Relaxed structures: amorphous SiO2/HfO2 with an oxide layer of 75% Ti and 25% Po

Each slab has the added oxide between SiO2 below and HfO2 above. Learned potentials melted, quenched and relaxed it. DFT then relaxed only its middle, for up to 12 steps.

A slab (Hf24O112Po2Si24Ti6), relaxed in r2SCAN:
168
Lattice="10.5 0 0 0 10.5 0 0 0 29" pbc="T T F"
O 1.109 0.936 5.235
O 3.78 10.468 5.156
O 9.047 0.356 5.445
O 6.567 9.819 5.415
O 8.426 7.992 5.573
Si 2.573 0.771 5.915
Si 8.095 9.594 5.947
Si 10.237 1.318 6.07
O 10.096 2.97 6.08
O 6.473 6.124 6.072
Si 5.128 10.182 6.08
O 3.135 2.263 6.254
O 8.878 5.301 6.319
Si 7.968 6.648 6.429
O 5.051 3.951 6.599
O 5.435 1.147 6.762
Si 4.541 2.48 7.05
Si 9.962 4.317 7.042
O 4.681 8.892 6.965
Si 5.628 5.337 7.222
O 0.673 5.413 7.321
O 2.347 10.496 7.351
O 10.433 0.871 7.624
O 8.275 9.634 7.56
O 2.32 7.533 7.74
O 4.578 6.407 7.83
O 7.896 7.128 7.998
Si 3.906 7.888 7.979
Si 0.96 6.769 8.215
O 10.276 7.886 8.203
O 6.603 4.826 8.421
Si 1.273 0.52 8.455
O 9.624 3.639 8.489
Si 8.754 8.41 8.511
O 4.354 2.448 8.657
O 1.884 1.81 9.221
O 3.974 8.711 9.356
Si 3.157 2.643 9.713
O 0.706 10.144 9.727
O 1.359 6.359 9.751
O 2.668 4.157 9.891
Si 6.57 4.485 9.989
Si 9.383 3.752 10.076
O 8.977 8.779 10.074
O 5.577 0.269 10.263
O 6.299 2.917 10.299
O 8.114 4.683 10.457
O 5.453 5.471 10.595
Si 4.786 9.371 10.597
Si 1.628 5.09 10.698
O 0.129 4.487 10.804
O 9.422 2.375 10.949
Si 10.358 9.293 10.861
Si 5.513 1.712 11.027
O 5.861 8.202 10.954
O 3.888 2.124 11.076
O 1.041 8.351 11.489
Si 5.331 6.774 11.568
O 3.688 9.693 11.747
O 3.781 7.045 11.952
O 2.013 4.979 12.267
O 9.666 9.823 12.253
O 5.974 1.598 12.55
Ti 2.484 8.26 12.609
O 6.398 6.367 12.69
O 1.101 1.458 12.803
Po 10.195 2.92 12.819
Po 3.047 0.911 13.372
O 8.546 2.149 13.507
O 8.389 7.783 13.647
Si 9.022 9.289 13.656
Si 2.268 5.472 13.827
O 1.835 7.029 13.851
Si 6.884 7.217 13.971
O 2.463 9.612 13.968
O 7.787 10.248 14.029
Ti 6.989 1.377 14.103
O 3.804 5.298 14.246
O 5.864 8.444 14.236
O 1.288 4.55 14.816
O 5.353 0.621 14.861
O 10.156 9.322 14.855
O 2.802 1.927 15.146
O 6.698 6.179 15.198
O 6.286 2.909 15.282
O 9.178 3.931 15.447
Hf 4.901 5.585 15.888
Hf 5.391 9.296 15.947
O 9.89 7.01 16.055
O 8.059 1.241 16.182
Ti 4.696 2.032 16.182
Ti 10.226 5.238 16.224
O 4.299 7.518 16.231
Si 0.02 8.494 16.196
O 3.982 3.749 16.344
O 3.992 0.175 16.622
Hf 1.976 3.154 16.611
Hf 7.693 3.369 16.721
O 1.514 8.325 16.783
O 7.039 9.363 17.139
O 0.445 2.101 17.318
O 6.174 4.831 17.364
O 1.151 4.93 17.382
O 9.81 9.338 17.496
Ti 8.301 0.17 17.562
O 8.891 4.987 17.602
O 5.858 2.034 17.724
O 3.126 2.017 17.894
Hf 3.109 7.818 17.936
O 3.67 5.806 18.018
O 4.719 9.085 18.133
Ti 3.616 0.388 18.427
O 8.419 2.119 18.452
O 2.255 9.735 18.9
Hf 10.476 2.25 19.214
Hf 5.475 5.454 19.186
O 7.005 6.972 19.216
O 1.723 7.167 19.323
Hf 0.427 8.896 19.32
O 7.355 0.034 19.366
Hf 8.562 5.588 19.408
Hf 6.182 8.824 19.409
Hf 6.595 1.978 19.534
O 1.602 3.401 19.455
Hf 2.307 5.156 19.514
O 6.988 4.082 19.665
O 10.121 0.273 19.791
O 9.628 7.332 19.842
O 4.821 0.515 19.864
O 9.625 3.953 19.95
O 4.151 4.141 19.93
O 4.558 7.327 19.889
O 0.549 2.087 21.496
O 5.802 2.088 21.502
O 0.552 5.583 21.494
O 5.801 5.589 21.503
O 0.551 9.085 21.496
O 5.804 9.084 21.5
O 3.276 2.09 21.698
O 8.522 2.088 21.69
O 3.274 5.591 21.697
O 8.524 5.591 21.689
O 3.274 9.092 21.698
O 8.526 9.088 21.69
Hf 4.39 0.34 21.989
Hf 9.639 0.34 21.978
Hf 4.39 3.842 21.987
Hf 9.639 3.839 21.976
Hf 4.388 7.342 21.988
Hf 9.64 7.339 21.977
Hf 1.803 2.089 23.082
Hf 7.056 2.087 23.084
Hf 1.802 5.587 23.082
Hf 7.058 5.589 23.084
Hf 1.801 9.088 23.084
Hf 7.058 9.086 23.084
O 0.51 0.339 23.451
O 2.95 0.34 23.513
O 5.764 0.338 23.459
O 8.205 0.338 23.505
O 0.509 3.84 23.45
O 2.951 3.839 23.51
O 5.763 3.842 23.459
O 8.203 3.839 23.502
O 0.509 7.339 23.451
O 2.948 7.339 23.511
O 5.762 7.344 23.458
O 8.206 7.337 23.507

A slab (Hf24O112Po2Si24Ti6), relaxed in r2SCAN:
168
Lattice="10.5 0 0 0 10.5 0 0 0 29" pbc="T T F"
O 0.8 4.905 5.243
O 2.121 7.28 5.227
O 3.674 9.359 5.532
O 4.831 1.484 5.636
O 0.813 2.128 5.588
O 10.127 7.461 5.598
O 3.021 3.514 5.704
Si 0.868 6.426 5.811
O 6.137 9.443 5.867
Si 1.425 3.586 5.991
O 0.05 10.174 6.001
Si 4.831 10.38 6.111
Si 3.241 7.932 6.199
Si 4.372 2.923 6.392
O 5.405 4.219 6.377
O 4.287 6.705 6.383
O 6.742 6.724 6.62
Si 9.913 8.779 6.551
Si 0.687 0.964 6.738
O 8.355 8.876 6.781
Si 6.857 8.357 6.863
Si 5.452 5.758 6.99
O 1.055 6.288 7.429
O 2.126 0.716 7.481
O 1.073 3.748 7.567
O 2.691 8.242 7.716
O 4.603 10.493 7.703
O 4.023 2.496 7.935
O 10.264 1.556 7.962
O 0.096 8.623 8.014
Si 3.498 0.993 8.333
Si 1.317 7.613 8.319
O 6.269 8.581 8.349
O 5.309 5.519 8.597
Si 0.381 2.865 8.721
O 9.751 3.486 9.697
O 1.471 2.29 9.751
O 1.348 7.153 9.822
O 3.589 1.009 9.933
Si 6.731 8.468 9.953
O 8.35 8.726 10.144
Si 5.577 5.64 10.152
O 6.458 6.946 10.406
O 6.401 4.32 10.538
Si 2.601 1.949 10.843
O 4.233 5.696 11.043
O 6.037 9.342 11.183
Si 9.485 3.299 11.291
O 2.984 3.424 11.398
Si 1.721 7.4 11.351
O 8.009 2.704 11.631
O 2.886 8.481 11.559
Ti 9.15 8.676 11.779
O 9.594 4.794 11.898
Si 6.784 3.697 11.963
Si 3.152 4.925 11.964
O 1.867 5.92 11.988
O 0.524 8.303 12.043
O 2.365 0.945 12.077
O 10.493 2.294 12.055
O 8.547 7.142 12.414
O 5.505 3.071 12.69
Ti 2.062 9.743 12.701
O 8.117 9.847 12.669
Si 6.477 9.608 12.759
O 7.236 4.891 12.989
Si 8.684 5.626 12.951
O 5.744 0.437 13.364
O 0.353 10.455 13.369
Si 0.154 1.574 13.513
O 3.576 4.809 13.533
O 6.257 8.511 13.928
O 3.015 9.373 14.11
Ti 4.679 3.584 14.222
O 1.251 2.374 14.415
O 9.349 5.587 14.398
O 9.331 1.691 14.479
O 3.886 1.909 14.661
Si 5.303 1.001 14.809
O 6.235 2.311 15.195
O 8.672 8.123 15.376
O 0.877 8.18 15.52
Ti 10.231 6.7 15.62
Po 9.747 9.863 15.712
O 5.187 4.401 15.823
Hf 6.56 8.592 15.905
O 5.046 10.376 15.947
Ti 2.297 1.801 16.011
Po 9.908 3.231 15.969
O 0.972 5.44 15.991
Hf 2.788 8.764 16.034
O 1.716 0.142 16.094
O 4.593 7.666 16.075
O 7.739 10.361 16.112
O 7.876 4.029 16.376
Si 6.386 3.37 16.559
O 1.274 2.931 16.983
O 9.702 6.638 17.349
O 9.502 1.694 17.354
Hf 4.57 6.076 17.432
O 6.686 6.992 17.379
O 3.519 1.898 17.469
O 2.604 7.143 17.557
O 6.39 2.002 17.651
O 9.645 9.487 17.855
O 3.164 9.59 17.873
O 9.868 4.289 18.043
O 6.149 4.478 17.952
O 3.095 4.698 17.966
Hf 1.195 5.521 18.034
O 6.372 9.609 18.016
Hf 4.687 0.384 18.208
Hf 8.093 0.404 18.199
Hf 8.121 5.548 18.165
O 4.692 7.096 19.176
Hf 2.963 3.031 19.311
Hf 10.129 2.761 19.428
O 0.862 7.094 19.368
Hf 6.503 8.157 19.446
Hf 2.84 8.298 19.378
O 1.302 1.823 19.537
Hf 6.301 3.096 19.52
O 8.241 7.108 19.491
Ti 10.055 8.424 19.506
O 8.199 1.839 19.596
O 4.693 1.728 19.679
O 1.207 4.341 19.799
O 7.968 4.427 19.849
O 1.067 9.455 19.881
O 4.598 9.545 19.896
O 8.151 9.61 19.88
O 4.644 4.231 19.974
O 2.892 3.166 21.514
O 6.389 3.168 21.515
O 9.89 3.163 21.517
O 2.891 8.414 21.529
O 6.389 8.416 21.53
O 9.89 8.412 21.528
O 2.891 0.44 21.717
O 6.394 0.441 21.719
O 9.892 0.435 21.722
O 2.89 5.693 21.714
O 6.396 5.692 21.719
O 9.893 5.691 21.715
Hf 1.141 4.578 21.999
Hf 4.642 4.58 21.999
Hf 8.144 4.578 22.003
Hf 1.143 9.826 22.013
Hf 4.641 9.828 22.013
Hf 8.14 9.826 22.015
Hf 2.893 1.917 23.099
Hf 6.392 1.916 23.1
Hf 9.892 1.912 23.101
Hf 2.892 7.159 23.109
Hf 6.394 7.161 23.11
Hf 9.893 7.159 23.109
O 1.142 0.768 23.531
O 4.642 0.769 23.53
O 8.142 0.767 23.535
O 1.145 3.207 23.47
O 4.638 3.208 23.47
O 8.138 3.205 23.472
O 1.141 6.012 23.53
O 4.642 6.013 23.529
O 8.147 6.012 23.533
O 1.142 8.454 23.485
O 4.64 8.454 23.485
O 8.137 8.453 23.486

A slab (Hf24O112Po2Si24Ti6), relaxed in r2SCAN:
168
Lattice="10.5 0 0 0 10.5 0 0 0 29" pbc="T T F"
O 8.537 1.519 5.146
O 7.318 6.586 5.248
O 7.627 9.33 5.183
O 8.149 4.062 5.421
O 9.685 7.836 5.378
O 0.241 3.421 5.489
O 1.026 5.926 5.653
Si 9.214 2.897 5.806
O 5.529 4.662 5.793
Si 8.112 7.9 5.813
Si 7.677 0.293 5.877
O 2.837 4.144 6.04
Si 7.079 5.138 5.983
Si 0.442 7.311 6.231
O 6.146 0.677 6.311
Si 1.261 4.443 6.29
O 1.574 8.473 6.497
Si 4.309 4.074 6.719
O 4.557 2.524 7.031
O 8.451 0.153 7.295
O 9.367 2.627 7.403
O 7.882 7.853 7.434
Si 5.653 1.527 7.63
O 7.405 5.312 7.575
O 10.353 6.924 7.682
O 3.285 7.091 7.795
O 0.984 4.418 7.91
Si 2.449 8.462 7.881
Si 8.473 1.536 8.163
O 7.002 2.208 8.233
O 4.376 4.827 8.153
O 3.362 9.729 8.229
Si 7.291 6.694 8.423
O 5.745 7.101 8.571
Si 4.351 6.326 8.729
O 5.184 0.725 8.935
O 1.397 8.53 9.1
Si 0.42 7.274 9.193
Si 0.963 4.524 9.495
Si 3.912 10.464 9.54
O 8.784 1.397 9.781
O 1.29 6.067 9.806
O 2.698 0.947 9.924
O 7.724 6.405 9.923
O 2.006 3.575 10.22
O 10.003 4.269 10.172
O 4.019 6.264 10.299
O 9.851 7.671 10.296
O 4.318 9.59 10.833
O 6.559 2.389 11.117
Si 8.628 7.011 11.084
Si 8.059 1.789 11.202
Ti 2.438 2.134 11.203
Si 9.69 4.318 11.767
O 4.058 2.466 11.861
O 5.477 4.745 11.931
Si 4.339 5.931 11.852
O 8.02 8.272 11.873
O 8.844 2.962 12.046
O 8.951 5.765 12.084
O 8.097 0.458 12.159
Si 5.516 3.12 12.157
O 1.251 1.278 12.302
O 3.021 5.304 12.554
O 4.679 7.345 12.592
Ti 4.204 9.14 12.608
O 10.31 9.536 12.569
Si 8.686 9.541 12.66
O 0.428 4.274 12.779
O 2.442 9.505 13.072
Si 1.084 10.406 13.155
O 5.252 10.219 13.569
O 5.897 2.716 13.667
Ti 1.899 4.723 13.816
O 8.276 9.169 14.206
O 2.757 3.324 14.636
O 0.668 0.378 14.655
Ti 5.757 1.175 14.702
O 1.707 6.124 14.916
Po 8.938 7.414 14.98
Po 9.124 2.438 15.194
O 7.213 6.376 15.221
O 7.412 1.243 15.379
O 0.478 3.484 15.652
Si 1.979 3.003 16.044
O 4.665 1.243 16.087
O 8.325 4.171 16.07
O 0.936 8.688 16.066
Ti 2.234 7.382 16.191
O 3.802 8.097 16.293
Si 7.038 5.22 16.409
Ti 0.899 10.494 16.497
O 2.11 1.464 16.634
O 5.549 4.697 16.577
O 9.759 1.163 16.663
O 8.714 8.202 16.697
O 2.657 3.833 17.243
O 7.571 5.811 17.865
O 2.365 6.76 17.931
Hf 3.985 1.054 17.967
O 2.598 9.89 17.987
Hf 4.207 4.661 18.202
O 5.189 9.948 18.269
O 0.098 10.056 18.287
O 4.973 2.814 18.425
O 7.942 2.903 18.368
O 5.021 6.539 18.411
O 10.193 6.457 18.438
O 10.488 3.044 18.485
Hf 3.969 8.268 18.468
O 8.073 10.082 18.458
Hf 9.264 8.379 18.604
Hf 9.147 4.631 18.722
Hf 9.172 1.289 18.769
O 2.526 1.424 19.523
O 2.548 4.768 19.685
Hf 1.316 6.495 19.749
Hf 6.511 2.873 19.838
Hf 6.522 6.392 19.797
O 7.762 7.998 19.818
Hf 1.494 10.041 19.807
Hf 6.566 9.996 19.827
Hf 1.417 3.087 19.861
O 2.567 8.244 19.986
O 7.761 1.244 20.242
O 5.26 4.674 20.166
O 7.809 4.751 20.171
O 0.066 8.325 20.236
O 5.279 8.26 20.249
O 5.261 1.134 20.253
O 0.066 1.176 20.31
O 0.046 4.776 20.324
O 1.175 2.969 21.938
O 6.423 2.974 21.917
O 1.173 6.473 21.941
O 6.421 6.478 21.919
O 1.175 9.976 21.939
O 6.42 9.985 21.916
O 3.893 2.976 22.121
O 9.148 2.971 22.125
O 3.891 6.477 22.117
O 9.148 6.474 22.128
O 3.891 9.977 22.119
O 9.147 9.973 22.123
Hf 5.01 1.227 22.4
Hf 10.265 1.222 22.42
Hf 5.009 4.727 22.401
Hf 10.262 4.722 22.422
Hf 5.008 8.229 22.398
Hf 10.264 8.225 22.422
Hf 2.43 2.973 23.52
Hf 7.67 2.972 23.506
Hf 2.43 6.475 23.52
Hf 7.671 6.475 23.507
Hf 2.43 9.975 23.52
Hf 7.671 9.976 23.504
O 1.134 1.226 23.897
O 3.579 1.224 23.937
O 6.378 1.231 23.876
O 8.82 1.221 23.939
O 1.133 4.724 23.897
O 3.577 4.726 23.935
O 6.377 4.729 23.874
O 8.817 4.722 23.938
O 1.134 8.226 23.897
O 3.578 8.225 23.936
O 6.378 8.234 23.869
O 8.818 8.225 23.94

A slab (Hf24O112Po2Si24Ti6), relaxed in r2SCAN:
168
Lattice="10.5 0 0 0 10.5 0 0 0 29" pbc="T T F"
O 0.289 7.352 5.299
O 8.168 8.371 5.298
O 5.524 9.154 5.429
O 7.539 0.433 5.457
O 8.546 5.795 5.507
O 2.95 8.216 5.504
O 7.878 3.098 5.833
Si 9.219 7.242 5.832
Si 7.068 9.426 5.899
O 3.415 0.221 6.16
O 9.895 1.526 6.226
O 10.325 4.081 6.204
Si 1.636 7.568 6.225
Si 4.06 9.236 6.158
Si 8.265 1.59 6.334
Si 8.732 4.411 6.326
O 1.94 2.366 6.353
Si 0.412 2.685 6.769
O 2.099 6.208 6.998
Si 2.875 1.327 7.203
O 9.375 7.399 7.449
O 1.203 8.597 7.415
O 7.112 9.356 7.531
O 4.313 8.902 7.71
O 4.19 2.051 7.849
O 7.849 1.303 7.913
O 8.316 4.594 7.869
Si 10.303 8.498 8.213
O 9.588 9.929 8.163
O 1.874 0.763 8.393
O 0.317 2.795 8.398
O 5.764 4.244 8.398
O 3.12 4.274 8.423
O 6.441 6.782 8.407
Si 2.657 5.803 8.473
Si 8.041 10.284 8.499
Si 7.016 5.227 8.699
Si 5.095 7.758 8.679
Si 4.426 3.384 8.752
O 3.954 6.67 8.929
Si 1.025 1.744 9.437
O 1.642 6.167 9.705
O 10.494 8.121 9.762
O 2.526 8.741 10.045
O 7.635 9.981 9.991
O 5.19 8.584 10.075
O 7.528 5.093 10.222
O 4.569 2.905 10.28
O 10.312 1.245 10.417
Si 1.393 7.633 10.409
O 2.101 2.27 10.549
O 3.931 0.349 10.791
Si 3.891 9.235 10.815
Si 3.603 1.897 11.115
Si 7.732 9.688 11.568
O 8.853 3.15 11.655
Si 7.8 4.429 11.671
Si 9.533 1.67 11.788
O 8.468 8.283 11.939
O 1.273 7.611 12.032
O 8.542 0.468 12.168
O 6.377 3.923 12.246
O 3.66 8.612 12.296
O 6.295 9.744 12.277
O 8.458 5.623 12.571
O 3.815 2.28 12.664
Si 2.221 8.505 13.048
O 0.02 1.682 13.107
Si 8.266 7.151 13.121
O 1.631 10.048 13.231
Ti 5.01 3.943 13.459
O 3.169 4.613 13.796
O 6.783 7.41 13.75
O 4.49 10.323 14
Si 0.88 0.697 14.113
Po 1.343 4.027 14.158
O 9.333 7.435 14.309
O 2.386 7.743 14.433
Po 6.318 9.438 14.356
O 5.639 5.164 14.517
Ti 3.886 1.346 14.581
O 1.953 1.903 14.627
O 5.356 2.539 14.656
O 0.275 0.08 15.439
O 5.134 8.188 15.479
O 0.983 4.987 15.818
Ti 5.724 6.506 15.791
O 7.112 0.582 16.086
O 7.612 6.311 16.174
Ti 2.441 7.32 16.22
Ti 9.298 7.356 16.17
O 4.143 1.018 16.309
O 7.474 3.4 16.316
O 3.883 6.037 16.274
Ti 6.202 2.181 16.37
O 0.585 7.861 16.415
O 8.828 8.816 17.128
O 2.791 8.768 17.27
Hf 0.494 9.978 17.387
O 5.363 3.577 17.628
Hf 7.739 4.798 17.783
O 9.468 6.206 17.805
O 2.307 3.678 17.867
O 9.492 3.681 17.869
O 5.805 6.183 17.859
O 5.799 9.104 17.913
O 2.075 0.648 17.976
O 9.453 0.71 17.952
O 2.167 6.299 17.981
O 5.884 1.139 18.083
Hf 4.091 10.314 18.084
Hf 7.532 10.302 18.095
Hf 0.623 4.823 18.24
Hf 3.949 4.951 18.183
O 0.508 8.71 19.068
Hf 2.216 2.231 19.404
Hf 9.383 2.227 19.399
O 7.469 3.517 19.371
Hf 9.272 7.512 19.44
Hf 5.836 7.63 19.352
Hf 5.701 2.55 19.503
Hf 2.286 7.689 19.45
O 7.678 8.763 19.517
O 3.961 8.8 19.578
O 0.597 3.51 19.744
O 4.008 1.003 19.785
O 7.652 0.977 19.849
O 3.982 3.581 19.773
O 7.611 6.237 19.77
O 4.048 6.276 19.807
O 0.517 6.226 19.893
O 0.536 1.052 19.964
O 2.304 2.135 21.522
O 5.8 2.132 21.52
O 9.303 2.13 21.52
O 2.296 7.383 21.516
O 5.803 7.381 21.518
O 9.306 7.38 21.518
O 2.302 4.857 21.711
O 5.803 4.855 21.712
O 9.303 4.852 21.707
O 2.303 10.109 21.712
O 5.803 10.105 21.71
O 9.303 10.105 21.709
Hf 0.554 0.725 22.003
Hf 4.054 0.726 22.004
Hf 7.553 0.723 22.002
Hf 0.552 5.975 22
Hf 4.053 5.973 21.999
Hf 7.554 5.972 22
Hf 2.302 3.39 23.104
Hf 5.802 3.388 23.103
Hf 9.303 3.388 23.102
Hf 2.301 8.637 23.1
Hf 5.802 8.638 23.1
Hf 9.303 8.637 23.101
O 0.553 2.097 23.475
O 4.053 2.098 23.477
O 7.552 2.096 23.472
O 0.55 4.539 23.529
O 4.052 4.54 23.529
O 7.554 4.538 23.53
O 0.552 7.346 23.474
O 4.049 7.348 23.467
O 7.554 7.346 23.47
O 0.551 9.788 23.53
O 4.053 9.788 23.529
O 7.552 9.787 23.529

A slab (Hf24O112Po2Si24Ti6), relaxed in r2SCAN:
168
Lattice="10.5 0 0 0 10.5 0 0 0 29" pbc="T T F"
O 8.62 4.161 5.159
O 0.747 5.16 5.317
O 5.714 4.137 5.351
O 2.702 7.331 5.444
O 5.277 7.773 5.631
O 3.892 2.138 5.779
Si 7.195 4.681 5.829
O 7.341 6.293 5.768
Si 10.064 4.243 5.979
Si 2.022 5.938 6.034
O 3.81 9.864 5.956
O 3.202 4.806 6.067
Si 4.367 3.67 6.202
Si 3.845 8.242 6.199
O 0.061 2.708 6.328
O 7.486 8.92 6.417
Si 6.628 7.547 6.485
O 9.301 0.423 6.597
Si 3.911 0.792 6.737
Si 8.727 9.537 7.248
O 9.757 8.275 7.33
O 7.202 4.192 7.367
O 9.688 4.899 7.43
O 1.394 6.51 7.416
Si 9.943 1.676 7.452
O 2.667 0.768 7.748
O 5.21 1.019 7.733
O 4.679 3.568 7.791
O 3.847 7.892 7.803
O 6.277 7.185 8.052
Si 0.535 7.675 8.137
Si 8.517 4.153 8.287
O 8.979 2.593 8.403
O 1.433 8.998 8.381
O 0.371 0.977 8.583
Si 5.148 2.332 8.72
O 8.257 10.079 8.699
Si 1.675 0.043 8.785
Si 4.896 7.31 8.909
O 8.302 5.085 9.559
O 4.399 5.899 9.577
O 0.171 7.058 9.589
O 3.848 2.229 9.696
O 6.429 2.617 9.696
O 4.885 8.308 10.153
O 2.295 0.141 10.258
Si 8.291 10.095 10.322
O 4.902 0.274 10.794
Si 3.513 1.085 10.768
O 8.259 1.114 10.84
O 9.648 9.467 10.92
Si 0.698 6.579 11.036
O 7.075 9.294 11.004
Si 7.225 2.318 11.102
Si 8.549 5.073 11.143
Si 3.798 5.633 11.077
O 2.25 6.152 11.061
Si 5.479 9.339 11.23
O 8.267 3.52 11.52
O 10.123 5.401 11.483
O 3.712 4.108 11.583
O 7.523 6.076 11.86
O 4.847 6.292 12.132
O 0.587 7.755 12.141
O 3.083 1.693 12.195
Si 10.441 9.25 12.312
O 6.34 2.014 12.399
O 5.017 9.118 12.748
O 0.945 10.439 12.697
Si 3.19 3.197 12.822
Si 6.238 5.896 12.897
Po 10.439 2.72 13.185
O 1.696 3.718 13.25
O 6.309 4.412 13.467
O 9.678 9.156 13.778
Ti 5.941 2.678 14.095
O 4.136 3.148 14.108
O 6.474 6.947 14.079
O 9.446 4.086 14.241
Ti 4.627 9.858 14.386
O 5.45 0.864 14.678
O 0.244 1.641 14.788
Hf 0.815 10.178 14.794
Po 9.703 7.039 14.883
O 2.811 9.746 14.876
O 7.293 2.823 15.437
O 0.944 8.027 15.355
O 5.002 8.582 15.64
Ti 8.469 4.078 15.916
Ti 6.488 7.299 15.88
O 8.181 8.013 15.885
O 7.359 5.489 16.165
O 10.225 5.598 16.217
O 3.882 6.293 16.312
Hf 2.885 8.001 16.266
O 0.475 10.362 16.736
O 6.044 7.093 17.726
O 8.837 4.041 17.812
O 1.882 6.877 17.809
O 2.863 9.207 17.822
O 8.88 1.436 17.982
O 2.458 1.347 18.072
O 5.454 1.562 18.095
O 2.025 4.258 18.061
O 5.493 4.446 18.135
Hf 3.695 5.444 18.126
O 9.03 6.612 18.238
O 8.871 9.502 18.23
O 5.536 9.646 18.175
Ti 10.341 0.246 18.332
Hf 0.311 5.589 18.286
Hf 7.282 5.574 18.408
Hf 7.182 0.338 18.521
Ti 3.923 0.42 18.61
Hf 2.103 2.766 19.51
Hf 9.031 2.855 19.535
O 3.867 6.964 19.485
Hf 2.113 8.199 19.504
Hf 5.565 8.184 19.543
O 0.281 1.734 19.564
Hf 5.501 2.962 19.585
Hf 9.053 8.061 19.626
O 0.402 7.009 19.799
O 0.416 9.545 19.81
O 7.261 1.764 19.912
O 0.145 4.27 19.909
O 7.229 6.993 19.919
O 3.864 1.68 20.037
O 3.744 4.205 19.983
O 7.337 4.263 19.998
O 3.77 9.531 20.074
O 7.242 9.532 20.086
O 2.037 3.118 21.677
O 5.535 3.123 21.674
O 9.044 3.118 21.677
O 2.04 8.367 21.684
O 5.539 8.371 21.682
O 9.048 8.366 21.685
O 2.036 0.395 21.88
O 5.537 0.397 21.874
O 9.04 0.393 21.878
O 2.038 5.645 21.878
O 5.54 5.649 21.87
O 9.041 5.646 21.874
Hf 0.29 4.533 22.162
Hf 3.789 4.535 22.158
Hf 7.289 4.536 22.157
Hf 0.29 9.781 22.171
Hf 3.786 9.783 22.167
Hf 7.288 9.784 22.166
Hf 2.037 1.872 23.265
Hf 5.537 1.873 23.259
Hf 9.038 1.87 23.263
Hf 2.04 7.118 23.269
Hf 5.541 7.119 23.264
Hf 9.043 7.117 23.268
O 0.287 3.166 23.638
O 3.786 3.168 23.633
O 7.286 3.166 23.629
O 0.293 8.413 23.647
O 3.788 8.415 23.641
O 7.291 8.415 23.638
O 0.286 0.725 23.693
O 3.788 0.727 23.689
O 7.286 0.726 23.687
O 0.289 5.971 23.69
O 3.793 5.972 23.686
O 7.29 5.973 23.685
